Relaxed point defects in Ti3AlC2 (P63/mmc)

Each is one defect in a periodic cell, named by the atoms that it adds and removes. Nearby atoms may have rearranged, and its site needn't be the most stable one. Unless it was free, the lattice is the bulk crystal's, which may come from another functional.

Cu in place of one Ti atom (Al18C36CuTi53), relaxed in r2SCAN:
108
Lattice="-9.2073 0 0 4.6037 -7.9738 0 0 0 18.6314" pbc="T T T"
Ti -4.602 -7.952 0.018
Ti -6.118 -5.324 0.018
Ti -3.085 -5.324 0.018
C -3.048 -7.097 1.295
C 0.002 -7.088 1.294
C 3.053 -7.097 1.294
C -4.601 -4.406 1.295
C -1.545 -4.436 1.298
C 1.55 -4.436 1.298
C -6.135 -1.77 1.294
C -3.068 -1.769 1.294
C 0.002 -1.755 1.298
Cu -4.603 -6.201 2.418
Ti -1.545 -6.21 2.365
Ti 1.551 -6.21 2.365
Ti -6.12 -3.549 2.365
Ti -3.082 -3.549 2.365
Ti 0.002 -3.542 2.361
Ti -7.669 -0.867 2.365
Ti -4.601 -0.884 2.362
Ti -1.534 -0.867 2.365
Al 0.002 -5.304 4.649
Al -1.523 -2.662 4.649
Al 1.528 -2.662 4.649
Al -4.601 -7.953 4.669
Al -6.119 -5.324 4.669
Al -3.083 -5.324 4.669
Al -4.601 -2.635 4.663
Al -6.117 -0.009 4.663
Al -3.084 -0.009 4.664
Ti -1.532 -6.201 6.946
Ti 1.537 -6.201 6.946
Ti -6.136 -3.543 6.946
Ti -3.067 -3.543 6.946
Ti 0.002 -3.543 6.945
Ti -7.67 -0.885 6.946
Ti -4.601 -0.885 6.945
Ti -1.532 -0.885 6.946
Ti -4.601 -6.201 6.962
C -3.064 -7.088 8.024
C 0.002 -7.085 8.023
C 3.069 -7.088 8.024
C -4.601 -4.426 8.024
C -1.533 -4.429 8.025
C 1.538 -4.429 8.025
C -6.137 -1.772 8.023
C -3.065 -1.772 8.023
C 0.002 -1.77 8.025
Ti -6.137 -5.314 9.315
Ti -3.065 -5.314 9.315
Ti 0.002 -5.314 9.313
Ti -7.671 -2.657 9.313
Ti -4.601 -2.656 9.313
Ti -1.532 -2.657 9.313
Ti -9.205 -0.001 9.315
Ti -6.135 0 9.313
Ti -3.067 0 9.313
C -4.601 -6.201 10.61
C -1.532 -6.201 10.609
C 1.537 -6.201 10.61
C -6.136 -3.543 10.609
C -3.066 -3.543 10.609
C 0.002 -3.543 10.61
C -7.671 -0.885 10.609
C -4.601 -0.885 10.61
C -1.532 -0.885 10.61
Ti -3.066 -7.087 11.682
Ti 0.002 -7.087 11.682
Ti 3.071 -7.087 11.682
Ti -4.601 -4.429 11.682
Ti -1.532 -4.429 11.682
Ti 1.537 -4.429 11.682
Ti -6.136 -1.771 11.682
Ti -3.067 -1.771 11.682
Ti 0.002 -1.771 11.682
Al -4.601 -7.972 13.977
Al -1.532 -7.973 13.973
Al 1.536 -7.973 13.973
Al -6.135 -5.315 13.977
Al -3.067 -5.315 13.977
Al 0.002 -5.316 13.975
Al -7.67 -2.656 13.975
Al -4.601 -2.656 13.973
Al -1.533 -2.656 13.975
Ti -3.07 -7.085 16.261
Ti 0.002 -7.083 16.254
Ti 3.074 -7.085 16.261
Ti -4.602 -4.431 16.261
Ti -1.533 -4.429 16.266
Ti 1.538 -4.429 16.266
Ti -6.139 -1.772 16.255
Ti -3.064 -1.772 16.254
Ti 0.002 -1.769 16.266
C -1.534 -6.2 17.337
C 1.538 -6.2 17.337
C -6.136 -3.543 17.337
C -3.068 -3.543 17.337
C 0.002 -3.542 17.345
C -7.671 -0.883 17.337
C -4.602 -0.884 17.348
C -1.532 -0.883 17.337
C -4.601 -6.2 17.364
Ti -1.532 -7.972 18.624
Ti 1.536 -7.972 18.623
Ti 0.002 -5.314 18.628
Ti -7.671 -2.657 18.628
Ti -4.601 -2.656 18.624
Ti -1.532 -2.656 18.628

Cu in place of one Al atom (Al17C36CuTi54), relaxed in r2SCAN:
108
Lattice="-9.2073 0 0 4.6037 -7.9738 0 0 0 18.6314" pbc="T T T"
Ti -6.137 -5.315 0.003
Ti -3.07 -5.315 0.003
Ti 0 -5.316 0
Ti -7.671 -2.658 0.003
Ti -4.604 -2.658 0.01
Ti -1.536 -2.658 0.003
Ti -6.138 -0.001 0.003
Ti -3.07 -0.001 0.003
Ti 0 0 -0.001
C -3.069 -7.088 1.292
C 0 -7.089 1.296
C 3.069 -7.088 1.292
C -4.604 -4.433 1.304
C -1.536 -4.429 1.296
C 1.536 -4.429 1.296
C -6.141 -1.771 1.304
C -3.067 -1.771 1.304
C 0 -1.773 1.292
Ti -4.604 -6.214 2.368
Ti -1.534 -6.201 2.363
Ti 1.534 -6.201 2.363
Ti -6.141 -3.546 2.378
Ti -3.066 -3.546 2.378
Ti 0 -3.545 2.363
Ti -7.683 -0.88 2.368
Ti -4.604 -0.882 2.378
Ti -1.524 -0.88 2.368
Al -1.605 -7.96 4.658
Al 1.605 -7.96 4.658
Al -3.092 -5.383 4.658
Al 3.092 -5.383 4.658
Al 0 -5.316 4.658
Al -4.604 -2.658 4.658
Al -1.488 -2.604 4.658
Al 1.488 -2.604 4.658
Cu 0 0 4.658
Ti -4.604 -6.214 6.947
Ti -6.141 -3.546 6.938
Ti -3.066 -3.546 6.938
Ti -7.683 -0.88 6.947
Ti -4.604 -0.882 6.938
Ti -1.524 -0.88 6.947
Ti -1.534 -6.201 6.952
Ti 1.534 -6.201 6.952
Ti 0 -3.545 6.952
C -3.069 -7.088 8.023
C 0 -7.089 8.02
C 3.069 -7.088 8.023
C -4.604 -4.433 8.011
C -1.536 -4.429 8.02
C 1.536 -4.429 8.02
C -6.141 -1.771 8.011
C -3.067 -1.771 8.011
C 0 -1.773 8.023
Ti -6.137 -5.315 9.313
Ti -3.07 -5.315 9.313
Ti 0 -5.316 9.315
Ti -7.671 -2.658 9.313
Ti -4.604 -2.658 9.306
Ti -1.536 -2.658 9.313
Ti -6.138 -0.001 9.313
Ti -3.07 -0.001 9.313
Ti 0 0 9.317
C -4.604 -6.201 10.608
C -1.535 -6.202 10.608
C 1.535 -6.202 10.608
C -6.138 -3.544 10.605
C -3.07 -3.544 10.605
C 0 -3.544 10.608
C -7.672 -0.886 10.608
C -4.604 -0.887 10.605
C -1.535 -0.886 10.608
Ti -3.069 -7.088 11.681
Ti 0 -7.089 11.68
Ti 3.069 -7.088 11.681
Ti -4.604 -4.429 11.68
Ti -1.535 -4.43 11.68
Ti 1.535 -4.43 11.68
Ti -6.138 -1.772 11.68
Ti -3.07 -1.772 11.68
Ti 0 -1.772 11.681
Al -6.137 -5.314 13.974
Al -3.07 -5.314 13.974
Al 0 -5.316 13.974
Al -7.67 -2.658 13.974
Al -4.604 -2.658 13.974
Al -1.537 -2.658 13.974
Al -6.137 -0.002 13.974
Al -3.07 -0.002 13.974
Al 0 0 13.974
Ti -3.069 -7.088 16.266
Ti 0 -7.089 16.267
Ti 3.069 -7.088 16.266
Ti -4.604 -4.429 16.268
Ti -1.535 -4.43 16.267
Ti 1.535 -4.43 16.267
Ti -6.138 -1.772 16.268
Ti -3.07 -1.772 16.268
Ti 0 -1.772 16.266
C -4.604 -6.201 17.34
C -1.535 -6.202 17.34
C 1.535 -6.202 17.34
C -6.138 -3.544 17.342
C -3.07 -3.544 17.342
C 0 -3.544 17.34
C -7.672 -0.886 17.34
C -4.604 -0.887 17.342
C -1.535 -0.886 17.34

Cu in place of one C atom (Al18C35CuTi54), relaxed in r2SCAN:
108
Lattice="-9.2073 0 0 4.6037 -7.9738 0 0 0 18.6314" pbc="T T T"
Ti -4.602 -7.971 -0.001
Ti -1.536 -7.97 0.005
Ti 1.54 -7.97 0.005
Ti -6.135 -5.315 -0.001
Ti -3.068 -5.315 -0.001
Ti 0.002 -5.315 0.005
Ti -7.67 -2.656 0.005
Ti -4.602 -2.661 0.005
Ti -1.533 -2.656 0.005
C -3.067 -7.087 1.293
C 0.002 -7.086 1.295
C 3.071 -7.087 1.293
C -4.602 -4.429 1.293
C -1.533 -4.429 1.294
C 1.537 -4.429 1.294
C -6.137 -1.771 1.296
C -3.066 -1.771 1.295
C 0.002 -1.77 1.294
Ti -4.602 -6.201 2.364
Ti -1.534 -6.2 2.366
Ti 1.538 -6.2 2.366
Ti -6.135 -3.544 2.366
Ti -3.068 -3.544 2.366
Ti 0.002 -3.543 2.364
Ti -7.672 -0.883 2.366
Ti -4.601 -0.885 2.365
Ti -1.531 -0.883 2.366
Al -4.601 -7.964 4.648
Al -6.128 -5.319 4.648
Al -3.074 -5.319 4.648
Al 0.002 -5.319 4.645
Al -7.667 -2.654 4.645
Al -4.601 -2.653 4.644
Al -1.536 -2.655 4.645
Al -6.133 0 4.644
Al -3.07 0 4.644
Ti -4.601 -6.2 6.943
Ti -1.524 -6.214 6.919
Ti 1.529 -6.214 6.919
Ti -6.128 -3.529 6.919
Ti -3.075 -3.529 6.919
Ti 0.003 -3.543 6.926
Ti -7.654 -0.885 6.919
Ti -4.601 -0.885 6.925
Ti -1.548 -0.885 6.919
C -3.069 -7.085 8.014
C 0.003 -7.087 8.004
C 3.075 -7.085 8.014
C -4.601 -4.432 8.014
C -1.534 -4.43 7.998
C 1.539 -4.43 7.998
C -6.135 -1.77 8.004
C -3.067 -1.77 8.004
C 0.003 -1.769 7.998
Ti -2.995 -5.273 9.246
Ti 3 -5.273 9.245
Ti 0.003 -0.082 9.245
Ti 0.002 -5.315 9.3
Ti -7.67 -2.656 9.301
Ti -4.601 -2.651 9.293
Ti -1.533 -2.657 9.3
Ti -6.13 -0.002 9.293
Ti -3.071 -0.001 9.293
C -1.527 -6.201 10.588
C 1.532 -6.201 10.588
C -6.137 -3.538 10.588
C -3.064 -3.538 10.588
C 0.003 -3.543 10.6
C -7.667 -0.888 10.588
C -4.601 -0.885 10.588
C -1.535 -0.889 10.588
Cu -4.602 -6.201 10.98
Ti 0.002 -7.089 11.668
Ti -1.54 -4.433 11.666
Ti 1.545 -4.433 11.666
Ti -6.133 -1.769 11.668
Ti -3.069 -1.77 11.668
Ti 0.002 -1.761 11.666
Ti -2.81 -7.234 11.827
Ti 2.815 -7.235 11.828
Ti -4.6 -4.133 11.827
Al -3.051 -5.305 13.981
Al 0.001 -5.329 13.961
Al 3.054 -5.304 13.981
Al -7.658 -2.649 13.961
Al -4.601 -2.595 14.047
Al -1.545 -2.65 13.961
Al -6.083 -0.029 14.047
Al -3.121 -0.03 14.046
Al 0.003 -0.019 13.981
Ti -3.068 -7.086 16.257
Ti 0.002 -7.088 16.285
Ti 3.072 -7.086 16.256
Ti -4.602 -4.429 16.257
Ti -1.529 -4.427 16.273
Ti 1.534 -4.427 16.273
Ti -6.135 -1.77 16.285
Ti -3.068 -1.77 16.285
Ti 0.002 -1.774 16.273
C -4.602 -6.201 17.334
C -1.536 -6.199 17.344
C 1.54 -6.199 17.344
C -6.136 -3.546 17.344
C -3.068 -3.546 17.344
C 0.002 -3.543 17.346
C -7.674 -0.883 17.344
C -1.53 -0.882 17.344
C -4.602 -0.885 17.359

Pt in place of one Ti atom (Al18C36PtTi53), relaxed in r2SCAN:
108
Lattice="-9.2073 0 0 4.6037 -7.9738 0 0 0 18.6314" pbc="T T T"
Ti -4.604 -7.959 0.013
Ti -6.126 -5.323 0.013
Ti -3.082 -5.323 0.013
C -3.047 -7.101 1.293
C 0 -7.09 1.292
C 3.047 -7.101 1.293
C -4.604 -4.404 1.293
C -1.55 -4.439 1.296
C 1.55 -4.439 1.296
C -6.136 -1.771 1.292
C -3.071 -1.771 1.292
C 0 -1.754 1.296
Ti -1.539 -6.206 2.371
Ti 1.539 -6.206 2.371
Ti -6.132 -3.546 2.371
Ti -3.075 -3.546 2.371
Ti 0 -3.544 2.364
Ti -7.672 -0.88 2.371
Ti -4.604 -0.886 2.357
Ti -1.536 -0.88 2.371
Pt -4.604 -6.202 2.619
Al 0 -5.295 4.646
Al -1.517 -2.668 4.646
Al 1.517 -2.668 4.646
Al -4.604 -7.944 4.66
Al -6.113 -5.331 4.66
Al -3.095 -5.331 4.66
Al -4.604 -2.617 4.666
Al -6.102 -0.021 4.666
Al -3.105 -0.021 4.666
Ti -1.536 -6.205 6.933
Ti 1.536 -6.205 6.933
Ti -6.135 -3.543 6.933
Ti -3.072 -3.543 6.933
Ti 0 -3.544 6.943
Ti -7.671 -0.883 6.933
Ti -4.604 -0.886 6.948
Ti -1.537 -0.883 6.933
Ti -4.604 -6.202 6.972
C -3.066 -7.09 8.023
C 0 -7.085 8.018
C 3.066 -7.09 8.023
C -4.604 -4.426 8.023
C -1.537 -4.431 8.015
C 1.537 -4.431 8.015
C -6.14 -1.773 8.018
C -3.067 -1.773 8.018
C 0 -1.769 8.015
Ti -3.067 -5.314 9.31
Ti 0 -5.316 9.306
Ti 3.067 -5.314 9.31
Ti -4.604 -2.657 9.309
Ti -1.535 -2.658 9.306
Ti 1.535 -2.658 9.306
Ti -6.138 0 9.309
Ti -3.07 0 9.309
Ti 0 -0.003 9.31
C -4.604 -6.202 10.607
C -1.534 -6.201 10.604
C 1.534 -6.201 10.604
C -6.139 -3.544 10.604
C -3.069 -3.544 10.604
C 0 -3.544 10.604
C -7.673 -0.886 10.604
C -4.604 -0.886 10.605
C -1.534 -0.886 10.604
Ti -3.069 -7.088 11.679
Ti 0 -7.088 11.677
Ti 3.069 -7.088 11.679
Ti -4.604 -4.429 11.679
Ti -1.534 -4.43 11.676
Ti 1.534 -4.43 11.676
Ti -6.138 -1.772 11.677
Ti -3.069 -1.772 11.677
Ti 0 -1.772 11.676
Al -3.069 -5.316 13.974
Al 0 -5.318 13.972
Al 3.069 -5.316 13.974
Al -7.671 -2.657 13.972
Al -4.604 -2.656 13.972
Al -1.537 -2.657 13.972
Al -6.137 -0.001 13.972
Al -3.07 -0.001 13.972
Al 0 0 13.974
Ti -3.073 -7.085 16.257
Ti 0 -7.085 16.258
Ti 3.073 -7.085 16.257
Ti -4.604 -4.435 16.257
Ti -1.535 -4.43 16.262
Ti 1.535 -4.43 16.262
Ti -6.141 -1.773 16.258
Ti -3.066 -1.773 16.258
Ti 0 -1.771 16.262
C -1.537 -6.201 17.336
C 1.537 -6.201 17.336
C -6.138 -3.547 17.336
C -3.07 -3.547 17.336
C 0 -3.544 17.343
C -7.675 -0.884 17.336
C -4.604 -0.886 17.349
C -1.532 -0.884 17.336
C -4.604 -6.202 17.366
Ti -1.538 -7.972 18.629
Ti 1.538 -7.972 18.629
Ti 0 -5.311 18.629
Ti -4.604 -2.662 18.629
Ti -1.531 -2.66 18.629
Ti 1.531 -2.66 18.629

Pt in place of one Al atom (Al17C36PtTi54), relaxed in r2SCAN:
108
Lattice="-9.2073 0 0 4.6037 -7.9738 0 0 0 18.6314" pbc="T T T"
Ti -6.134 -5.312 0.001
Ti -3.069 -5.312 0.001
Ti -7.667 -2.656 0.001
Ti -4.601 -2.657 0.015
Ti -1.535 -2.656 0.001
Ti -6.135 -0.002 0.001
Ti -3.068 -0.002 0.001
C -3.066 -7.086 1.285
C 0.002 -7.088 1.292
C 3.071 -7.086 1.285
C -4.601 -4.43 1.306
C -1.534 -4.428 1.292
C 1.539 -4.428 1.292
C -6.137 -1.77 1.306
C -3.066 -1.77 1.305
C 0.002 -1.771 1.285
Ti -4.601 -6.223 2.366
Ti -1.529 -6.199 2.355
Ti 1.534 -6.199 2.355
Ti -6.141 -3.546 2.382
Ti -3.061 -3.546 2.382
Ti 0.002 -3.546 2.355
Ti -7.69 -0.873 2.366
Ti -4.601 -0.879 2.382
Ti -1.513 -0.873 2.366
Pt -4.602 -7.973 4.659
Al -1.63 -7.934 4.659
Al 1.635 -7.934 4.659
Al -3.082 -5.418 4.659
Al 3.088 -5.419 4.659
Al 0.003 -5.314 4.659
Al -4.601 -2.656 4.659
Al -1.45 -2.591 4.659
Al 1.455 -2.591 4.659
Ti -6.141 -3.546 6.936
Ti -3.062 -3.546 6.936
Ti -4.601 -0.879 6.936
Ti -4.601 -6.223 6.951
Ti -1.529 -6.199 6.963
Ti 1.534 -6.199 6.962
Ti 0.002 -3.546 6.962
Ti -7.69 -0.873 6.951
Ti -1.513 -0.873 6.951
C -3.066 -7.086 8.032
C 0.002 -7.089 8.025
C 3.071 -7.086 8.032
C -4.601 -4.43 8.012
C -1.534 -4.428 8.025
C 1.538 -4.428 8.025
C -6.137 -1.77 8.012
C -3.066 -1.77 8.012
C 0.002 -1.771 8.032
Ti -4.602 -7.972 9.325
Ti -6.134 -5.312 9.317
Ti -3.069 -5.312 9.317
Ti 0.002 -5.315 9.323
Ti -7.667 -2.656 9.317
Ti -4.602 -2.657 9.302
Ti -1.536 -2.656 9.317
Ti -6.135 -0.002 9.317
Ti -3.068 -0.002 9.317
C -4.602 -6.199 10.612
C -1.533 -6.201 10.611
C 1.538 -6.201 10.611
C -6.135 -3.542 10.608
C -3.068 -3.542 10.608
C 0.002 -3.542 10.611
C -7.67 -0.885 10.612
C -4.602 -0.886 10.608
C -1.533 -0.885 10.612
Ti -3.066 -7.086 11.685
Ti 0.002 -7.087 11.683
Ti 3.071 -7.086 11.685
Ti -4.602 -4.427 11.682
Ti -1.533 -4.428 11.683
Ti 1.537 -4.428 11.683
Ti -6.135 -1.771 11.682
Ti -3.068 -1.771 11.682
Ti 0.002 -1.771 11.685
Al -4.601 -7.972 13.974
Al -6.134 -5.311 13.974
Al -3.068 -5.311 13.974
Al 0.002 -5.315 13.974
Al -7.667 -2.657 13.974
Al -4.601 -2.657 13.974
Al -1.536 -2.657 13.974
Al -6.134 -0.002 13.974
Al -3.069 -0.002 13.974
Ti -3.066 -7.086 16.264
Ti 0.002 -7.087 16.266
Ti 3.071 -7.086 16.264
Ti -4.601 -4.427 16.267
Ti -1.533 -4.428 16.266
Ti 1.537 -4.428 16.266
Ti -6.134 -1.771 16.267
Ti -3.068 -1.771 16.267
Ti 0.002 -1.771 16.264
C -4.601 -6.199 17.337
C -1.533 -6.201 17.338
C 1.538 -6.201 17.338
C -6.135 -3.542 17.341
C -3.067 -3.542 17.341
C 0.002 -3.542 17.338
C -7.669 -0.885 17.337
C -4.601 -0.886 17.341
C -1.533 -0.885 17.337
Ti -4.601 -7.972 18.624
Ti 0.002 -5.315 18.626

Pt in place of one C atom (Al18C35PtTi54), relaxed in r2SCAN:
108
Lattice="-9.2073 0 0 4.6037 -7.9738 0 0 0 18.6314" pbc="T T T"
Ti 0 -5.329 0.005
Ti -7.661 -2.651 0.005
Ti -1.546 -2.651 0.005
C -3.069 -7.088 1.268
C 0 -7.092 1.274
C 3.069 -7.088 1.268
C -4.604 -4.43 1.268
C -1.537 -4.431 1.283
C 1.537 -4.431 1.283
C -6.135 -1.77 1.274
C -3.072 -1.77 1.274
C 0 -1.769 1.283
Ti -4.604 -6.202 2.339
Ti -1.539 -6.205 2.347
Ti 1.539 -6.205 2.347
Ti -6.133 -3.546 2.347
Ti -3.074 -3.546 2.347
Ti -7.672 -0.881 2.347
Ti -4.604 -0.886 2.339
Ti -1.536 -0.881 2.347
Ti 0 -3.544 2.353
Al -4.604 -7.964 4.627
Al -6.129 -5.321 4.627
Al -3.078 -5.321 4.627
Al 0 -5.324 4.628
Al -7.666 -2.654 4.628
Al -4.604 -2.652 4.625
Al -1.542 -2.654 4.628
Al -6.133 -0.003 4.625
Al -3.074 -0.003 4.625
Ti -4.604 -6.202 6.92
Ti -1.53 -6.216 6.898
Ti 1.53 -6.216 6.898
Ti -6.129 -3.533 6.898
Ti -3.079 -3.533 6.898
Ti 0 -3.544 6.904
Ti -7.658 -0.883 6.898
Ti -4.604 -0.886 6.913
Ti -1.549 -0.883 6.898
C -3.077 -7.083 7.997
C 0 -7.09 7.984
C 3.077 -7.083 7.997
C -4.604 -4.439 7.997
C -1.54 -4.433 7.974
C 1.54 -4.433 7.974
C -6.136 -1.771 7.984
C -3.071 -1.771 7.984
C 0 -1.765 7.974
Ti -3.013 -5.283 9.23
Ti 3.013 -5.283 9.23
Ti 0 -0.065 9.23
Ti -1.542 -7.969 9.284
Ti 1.542 -7.969 9.284
Ti 0 -5.326 9.256
Ti -7.664 -2.653 9.256
Ti -4.604 -2.666 9.284
Ti -1.543 -2.653 9.256
C 0 -3.544 10.507
C -1.558 -6.199 10.565
C 1.558 -6.199 10.565
C -6.129 -3.566 10.565
C -3.078 -3.566 10.565
C -7.687 -0.867 10.565
C -4.604 -0.886 10.58
C -1.52 -0.867 10.565
Ti 0 -7.078 11.647
Ti -1.499 -4.41 11.596
Ti 1.499 -4.41 11.596
Ti -6.147 -1.777 11.647
Ti -3.061 -1.777 11.647
Ti 0 -1.812 11.596
Ti -3.021 -7.116 11.702
Ti 3.021 -7.116 11.702
Ti -4.604 -4.374 11.702
Pt -4.604 -6.202 13.726
Al 0 -5.303 13.933
Al -1.523 -2.665 13.933
Al 1.523 -2.665 13.933
Al -4.604 -2.58 13.94
Al -6.07 -0.039 13.94
Al -3.137 -0.039 13.94
Al -2.616 -5.054 14.003
Al 2.616 -5.054 14.003
Al 0 -0.524 14.003
Ti -3.08 -7.081 16.212
Ti 0 -7.076 16.235
Ti 3.08 -7.081 16.212
Ti -4.604 -4.443 16.212
Ti -6.148 -1.778 16.235
Ti -3.059 -1.778 16.235
Ti -1.497 -4.408 16.309
Ti 1.497 -4.408 16.309
Ti 0 -1.816 16.309
C -4.604 -6.202 17.311
C -1.538 -6.207 17.322
C 1.538 -6.207 17.322
C -6.132 -3.544 17.322
C -3.075 -3.544 17.322
C -7.67 -0.881 17.322
C -4.604 -0.886 17.303
C -1.537 -0.881 17.322
C 0 -3.544 17.398
Ti -4.604 -7.969 18.606
Ti -1.537 -7.972 18.6
Ti 1.537 -7.972 18.6
Ti -6.134 -5.318 18.606
Ti -3.074 -5.318 18.606
Ti -4.604 -2.66 18.6

Ga in place of one Ti atom (Al18C36GaTi53), relaxed in r2SCAN:
108
Lattice="-9.2073 0 0 4.6037 -7.9738 0 0 0 18.6314" pbc="T T T"
Ti -4.604 -7.958 0.004
Ti -6.125 -5.324 0.004
Ti -3.082 -5.324 0.004
C -3.043 -7.103 1.276
C 0 -7.089 1.29
C 3.043 -7.103 1.276
C -4.604 -4.4 1.276
C -1.545 -4.436 1.294
C 1.545 -4.436 1.294
C -6.137 -1.771 1.29
C -3.07 -1.771 1.29
C 0 -1.76 1.294
Ga -4.604 -6.202 2.436
Ti -1.545 -6.21 2.36
Ti 1.545 -6.21 2.36
Ti -6.126 -3.549 2.36
Ti -3.082 -3.549 2.36
Ti 0 -3.544 2.358
Ti -7.671 -0.873 2.36
Ti -4.604 -0.886 2.363
Ti -1.536 -0.873 2.36
Al -3.016 -5.285 4.691
Al 0 -5.317 4.658
Al 3.016 -5.285 4.691
Al -7.671 -2.657 4.658
Al -1.536 -2.657 4.658
Al -4.604 -2.635 4.661
Al 0 -0.061 4.691
Al -6.118 -0.012 4.661
Al -3.089 -0.012 4.661
Ti 0 -3.544 6.94
Ti -4.604 -0.886 6.946
Ti -4.604 -6.202 6.959
Ti -1.532 -6.203 6.952
Ti 1.532 -6.203 6.952
Ti -6.139 -3.541 6.952
Ti -3.068 -3.541 6.952
Ti -7.671 -0.888 6.952
Ti -1.537 -0.888 6.952
C -3.068 -7.089 8.023
C 0 -7.088 8.028
C 3.068 -7.089 8.023
C -4.604 -4.428 8.023
C -1.534 -4.429 8.028
C 1.534 -4.429 8.028
C -6.138 -1.772 8.028
C -3.07 -1.772 8.028
C 0 -1.773 8.028
Ti -3.068 -5.315 9.316
Ti 0 -5.314 9.315
Ti 3.068 -5.315 9.316
Ti -4.604 -2.657 9.316
Ti -1.533 -2.659 9.315
Ti 1.533 -2.659 9.315
Ti -6.138 0 9.316
Ti -3.07 0 9.316
Ti 0 -0.002 9.316
C -4.604 -6.202 10.61
C -1.535 -6.202 10.61
C 1.535 -6.202 10.61
C -6.138 -3.544 10.61
C -3.069 -3.544 10.61
C 0 -3.544 10.61
C -7.673 -0.886 10.61
C -4.604 -0.886 10.612
C -1.534 -0.886 10.61
Ti -3.069 -7.088 11.682
Ti 0 -7.087 11.682
Ti 3.069 -7.088 11.682
Ti -4.604 -4.43 11.682
Ti -1.534 -4.43 11.683
Ti 1.534 -4.43 11.683
Ti -6.139 -1.772 11.682
Ti -3.069 -1.772 11.682
Ti 0 -1.772 11.683
Al -3.069 -5.316 13.974
Al 0 -5.317 13.973
Al 3.069 -5.316 13.974
Al -7.672 -2.657 13.973
Al -4.604 -2.658 13.971
Al -1.535 -2.657 13.973
Al -6.138 0 13.971
Al -3.069 0 13.971
Al 0 0 13.974
Ti -3.07 -7.087 16.258
Ti 0 -7.087 16.253
Ti 3.07 -7.087 16.258
Ti -4.604 -4.431 16.258
Ti -1.535 -4.43 16.264
Ti 1.535 -4.43 16.264
Ti -6.139 -1.772 16.253
Ti -3.069 -1.772 16.253
Ti 0 -1.772 16.264
C -1.534 -6.201 17.333
C 1.534 -6.201 17.333
C -6.139 -3.544 17.333
C -3.068 -3.544 17.333
C 0 -3.544 17.34
C -7.673 -0.887 17.333
C -4.604 -0.886 17.337
C -1.534 -0.887 17.333
C -4.604 -6.202 17.352
Ti 0 -5.318 18.624
Ti -7.67 -2.657 18.624
Ti -4.604 -2.656 18.62
Ti -1.537 -2.657 18.624
Ti -6.136 -0.001 18.62
Ti -3.071 -0.001 18.62

Ga in place of one Al atom (Al17C36GaTi54), relaxed in r2SCAN:
108
Lattice="-9.2073 0 0 4.6037 -7.9738 0 0 0 18.6314" pbc="T T T"
Ti -3.07 -5.317 0.005
Ti 0 -5.316 0.002
Ti 3.07 -5.317 0.005
Ti -4.604 -2.658 0.005
Ti -1.534 -2.657 0.005
Ti 1.534 -2.657 0.005
Ti -6.139 0 0.005
Ti -3.068 0 0.005
Ti 0 0 0.009
C -3.071 -7.089 1.305
C 0 -7.088 1.294
C 3.071 -7.089 1.305
C -4.604 -4.432 1.298
C -1.535 -4.43 1.294
C 1.535 -4.43 1.294
C -6.14 -1.771 1.298
C -3.067 -1.771 1.298
C 0 -1.77 1.305
Ti -4.604 -6.202 2.38
Ti -1.531 -6.2 2.369
Ti 1.531 -6.2 2.369
Ti -6.139 -3.544 2.369
Ti -3.069 -3.544 2.369
Ti 0 -3.548 2.369
Ti -7.673 -0.886 2.38
Ti -4.604 -0.885 2.369
Ti -1.534 -0.886 2.38
Al -1.515 -7.969 4.658
Al 1.515 -7.969 4.658
Al -3.055 -5.301 4.658
Al 0 -5.316 4.658
Al 3.055 -5.301 4.658
Al -4.604 -2.658 4.658
Al -1.541 -2.678 4.658
Al 1.541 -2.678 4.658
Ga 0 0 4.658
Ti -4.604 -6.202 6.936
Ti -1.531 -6.2 6.946
Ti 1.531 -6.2 6.946
Ti -6.139 -3.544 6.947
Ti -3.069 -3.544 6.947
Ti 0 -3.548 6.946
Ti -7.673 -0.886 6.936
Ti -4.604 -0.885 6.947
Ti -1.534 -0.886 6.936
C -3.071 -7.089 8.011
C 0 -7.088 8.022
C 3.071 -7.089 8.011
C -4.604 -4.432 8.018
C -1.535 -4.43 8.022
C 1.535 -4.43 8.022
C -6.14 -1.771 8.018
C -3.067 -1.771 8.018
C 0 -1.77 8.011
Ti -3.07 -5.317 9.311
Ti 0 -5.316 9.314
Ti 3.07 -5.317 9.311
Ti -4.604 -2.658 9.311
Ti -1.534 -2.657 9.311
Ti 1.534 -2.657 9.311
Ti -6.139 0 9.311
Ti -3.068 0 9.311
Ti 0 0 9.307
C -4.604 -6.202 10.604
C -1.535 -6.202 10.605
C 1.535 -6.202 10.605
C -6.138 -3.544 10.605
C -3.069 -3.544 10.605
C 0 -3.543 10.605
C -7.673 -0.886 10.604
C -4.604 -0.886 10.605
C -1.534 -0.886 10.604
Ti -3.07 -7.088 11.678
Ti 0 -7.088 11.68
Ti 3.07 -7.088 11.678
Ti -4.604 -4.43 11.679
Ti -1.535 -4.43 11.68
Ti 1.535 -4.43 11.68
Ti -6.138 -1.772 11.679
Ti -3.069 -1.772 11.679
Ti 0 -1.771 11.678
Al -3.069 -5.316 13.974
Al 0 -5.316 13.974
Al 3.069 -5.316 13.974
Al -4.604 -2.658 13.974
Al -1.534 -2.658 13.974
Al 1.534 -2.658 13.974
Al -6.139 0 13.974
Al -3.069 0 13.974
Al 0 0 13.974
Ti -3.07 -7.088 16.269
Ti 0 -7.088 16.268
Ti 3.07 -7.088 16.269
Ti -4.604 -4.43 16.269
Ti -1.535 -4.43 16.268
Ti 1.535 -4.43 16.268
Ti -6.138 -1.772 16.269
Ti -3.069 -1.772 16.269
Ti 0 -1.771 16.269
C -4.604 -6.202 17.343
C -1.535 -6.202 17.342
C 1.535 -6.202 17.342
C -6.138 -3.544 17.342
C -3.069 -3.544 17.342
C 0 -3.543 17.342
C -7.673 -0.886 17.343
C -4.604 -0.886 17.342
C -1.534 -0.886 17.343
